Relaxed structures: I4/mmm MoSi2(101) on Fm-3m Li2O(111)

4 cells of MoSi2(101) on 6 of Li2O(111), with [010] along [10-1]; the film is strained by +0.9% and −0.7% in the plane and +0.0% along its normal. The learned potential PET-MAD placed the film on the substrate, for up to three pairs of terminations. DFT then relaxed up to 6 Å on each side of the interface, with the rest of the substrate held and the rest of the film rigid, and the same atoms of each slab alone.

The interface (84 Li, 16 Mo, 42 O and 32 Si atoms), relaxed in r2SCAN+rVV10:
174
Lattice="3.2277 0 0 0 16.7718 0 0 0 43.2" pbc="T T F"
Li 0.002 1.861 6.687
Li 1.616 4.657 6.687
Li 0.002 7.452 6.687
Li 1.616 10.247 6.687
Li 0.002 13.042 6.687
Li 1.616 15.838 6.687
O 0.003 -0.001 7.314
O 1.616 2.794 7.314
O 0.003 5.589 7.314
O 1.616 8.385 7.314
O 0.003 11.18 7.314
O 1.616 13.975 7.314
Li 1.618 0.932 7.973
Li 0.004 3.727 7.973
Li 1.618 6.522 7.973
Li 0.004 9.318 7.973
Li 1.618 12.113 7.973
Li 0.004 14.908 7.973
Li 1.614 2.793 9.284
Li 0 5.588 9.284
Li 1.614 8.383 9.284
Li 0 11.179 9.284
Li 1.614 13.974 9.284
Li 0 16.769 9.284
O 1.619 0.931 9.942
O 0.005 3.727 9.942
O 1.619 6.522 9.942
O 0.005 9.317 9.942
O 1.619 12.112 9.942
O 0.005 14.908 9.942
Li 0.001 1.862 10.588
Li 1.615 4.657 10.588
Li 0.001 7.452 10.588
Li 1.615 10.248 10.588
Li 0.001 13.043 10.588
Li 1.615 15.838 10.588
Li 1.614 0.932 11.894
Li 0 3.727 11.894
Li 1.614 6.522 11.894
Li 0 9.318 11.894
Li 1.614 12.113 11.894
Li 0 14.908 11.894
O 0 1.863 12.552
O 1.614 4.659 12.552
O 0 7.454 12.552
O 1.614 10.249 12.552
O 0 13.045 12.552
O 1.614 15.84 12.552
Li 0 0 13.211
Li 1.614 2.795 13.211
Li 0 5.591 13.211
Li 1.614 8.386 13.211
Li 0 11.181 13.211
Li 1.614 13.976 13.211
Li 0 1.863 14.529
Li 1.614 4.659 14.529
Li 0 7.454 14.529
Li 1.614 10.249 14.529
Li 0 13.045 14.529
Li 1.614 15.84 14.529
O 0 0 15.188
O 1.614 2.795 15.188
O 0 5.591 15.188
O 1.614 8.386 15.188
O 0 11.181 15.188
O 1.614 13.976 15.188
Li 1.614 0.932 15.847
Li 0 3.727 15.847
Li 1.614 6.522 15.847
Li 0 9.318 15.847
Li 1.614 12.113 15.847
Li 0 14.908 15.847
Li 0 0 17.164
Li 1.614 2.795 17.164
Li 0 5.591 17.164
Li 1.614 8.386 17.164
Li 0 11.181 17.164
Li 1.614 13.976 17.164
O 1.614 0.932 17.823
O 0 3.727 17.823
O 1.614 6.522 17.823
O 0 9.318 17.823
O 1.614 12.113 17.823
O 0 14.908 17.823
Li 0 1.863 18.482
Li 1.614 4.659 18.482
Li 0 7.454 18.482
Li 1.614 10.249 18.482
Li 0 13.045 18.482
Li 1.614 15.84 18.482
Li 1.614 0.92 19.774
Li 0 3.785 19.828
Li 1.614 6.48 19.78
Li 0 9.334 19.808
Li 1.614 12.133 19.789
Li 0 14.902 19.774
O 0 1.864 20.401
O 0 13.025 20.424
O 1.614 15.827 20.413
O 1.614 4.711 20.476
O 0 7.495 20.456
O 1.614 10.221 20.509
Li 1.614 2.774 21.05
Li 1.614 8.322 20.998
Li 0 11.207 21.102
Li 1.614 13.996 21.09
Li 0 16.731 21.075
Li 0 5.745 21.256
Li 0 1.788 22.326
Li 1.614 4.601 22.381
Li 0 13.11 22.406
Li 1.614 15.837 22.431
Li 1.614 10.435 22.456
O 0 0.001 23.021
O 1.614 2.759 22.962
O 1.614 13.991 23.013
O 0 11.2 23.072
O 0 5.486 23.25
Li 0.001 7.343 23.589
Li 1.614 0.956 23.722
Li 0 3.493 23.661
Li 1.614 12.295 23.821
Li 0 14.934 23.82
Li 1.614 5.514 24.392
O 1.615 8.492 24.36
Li 0.001 9.916 24.405
Si 1.615 8.042 25.991
Si 0.002 12.355 26.22
Si 1.616 16.474 26.213
Si 0.002 3.924 26.286
Mo 1.616 2.164 27.097
Mo 0.002 6.349 27.084
Mo 1.615 10.601 27.089
Mo 0.002 14.755 27.123
Si 0.002 8.806 27.871
Si 0.002 0.418 28.004
Si 1.616 4.62 28.023
Si 1.616 13.005 28.014
Si 1.616 7.042 28.935
Si 0.002 2.808 28.977
Si 0.002 11.195 28.967
Si 1.616 15.396 28.985
Mo 1.616 1.033 29.996
Mo 0.002 5.233 29.987
Mo 1.616 9.419 29.973
Mo 0.002 13.61 30.001
Si 0.002 7.645 30.934
Si 1.616 3.448 30.953
Si 1.616 11.82 30.953
Si 0.002 16.021 30.957
Si 0.001 1.641 31.933
Si 1.615 5.834 31.933
Si 0.001 10.027 31.933
Si 1.615 14.22 31.933
Mo 0.002 4.046 32.901
Mo 1.616 8.239 32.901
Mo 0.002 12.432 32.901
Mo 1.616 16.625 32.901
Si 1.616 2.265 33.924
Si 0.002 6.457 33.924
Si 1.616 10.65 33.924
Si 0.002 14.843 33.924
Si 0.003 0.462 34.895
Si 1.617 4.655 34.895
Si 0.003 8.848 34.895
Si 1.617 13.04 34.895
Mo 0.002 2.903 35.801
Mo 1.616 7.096 35.801
Mo 0.002 11.289 35.801
Mo 1.616 15.482 35.801
Si 1.615 1.137 36.678
Si 0.001 5.33 36.678
Si 1.615 9.523 36.678
Si 0.001 13.716 36.678

The strained slab of I4/mmm MoSi2(101) alone (16 Mo and 32 Si atoms), relaxed in r2SCAN+rVV10:
48
Lattice="3.2277 0 0 0 16.7718 0 0 0 24" pbc="T T F"
Si 0.001 3.935 6.754
Si 1.615 8.128 6.753
Si 0.001 12.321 6.753
Si 1.615 16.514 6.753
Mo 1.614 2.187 7.64
Mo 0.001 6.38 7.64
Mo 1.614 10.573 7.64
Mo 0.001 14.766 7.64
Si 0.001 0.438 8.543
Si 1.615 4.631 8.543
Si 0.001 8.824 8.543
Si 1.615 13.017 8.543
Si 0.001 2.828 9.512
Si 1.615 7.021 9.512
Si 0.001 11.214 9.512
Si 1.614 15.407 9.512
Mo 1.614 1.037 10.539
Mo 0.001 5.23 10.539
Mo 1.614 9.423 10.539
Mo 0.001 13.616 10.539
Si 1.614 3.446 11.505
Si 0 7.639 11.505
Si 1.614 11.832 11.505
Si 0 16.025 11.505
Si 0 1.641 12.486
Si 1.614 5.834 12.486
Si 0 10.027 12.486
Si 1.614 14.22 12.486
Mo 0.001 4.046 13.454
Mo 1.614 8.239 13.454
Mo 0.001 12.432 13.454
Mo 1.614 16.625 13.454
Si 1.614 2.264 14.476
Si 0 6.457 14.476
Si 1.614 10.65 14.476
Si 0 14.843 14.476
Si 0.001 0.461 15.448
Si 1.615 4.654 15.448
Si 0.001 8.847 15.448
Si 1.615 13.04 15.448
Mo 0.001 2.903 16.354
Mo 1.615 7.096 16.354
Mo 0.001 11.289 16.354
Mo 1.615 15.482 16.354
Si 1.613 1.136 17.23
Si 3.227 5.329 17.23
Si 1.613 9.522 17.23
Si 3.227 13.715 17.23
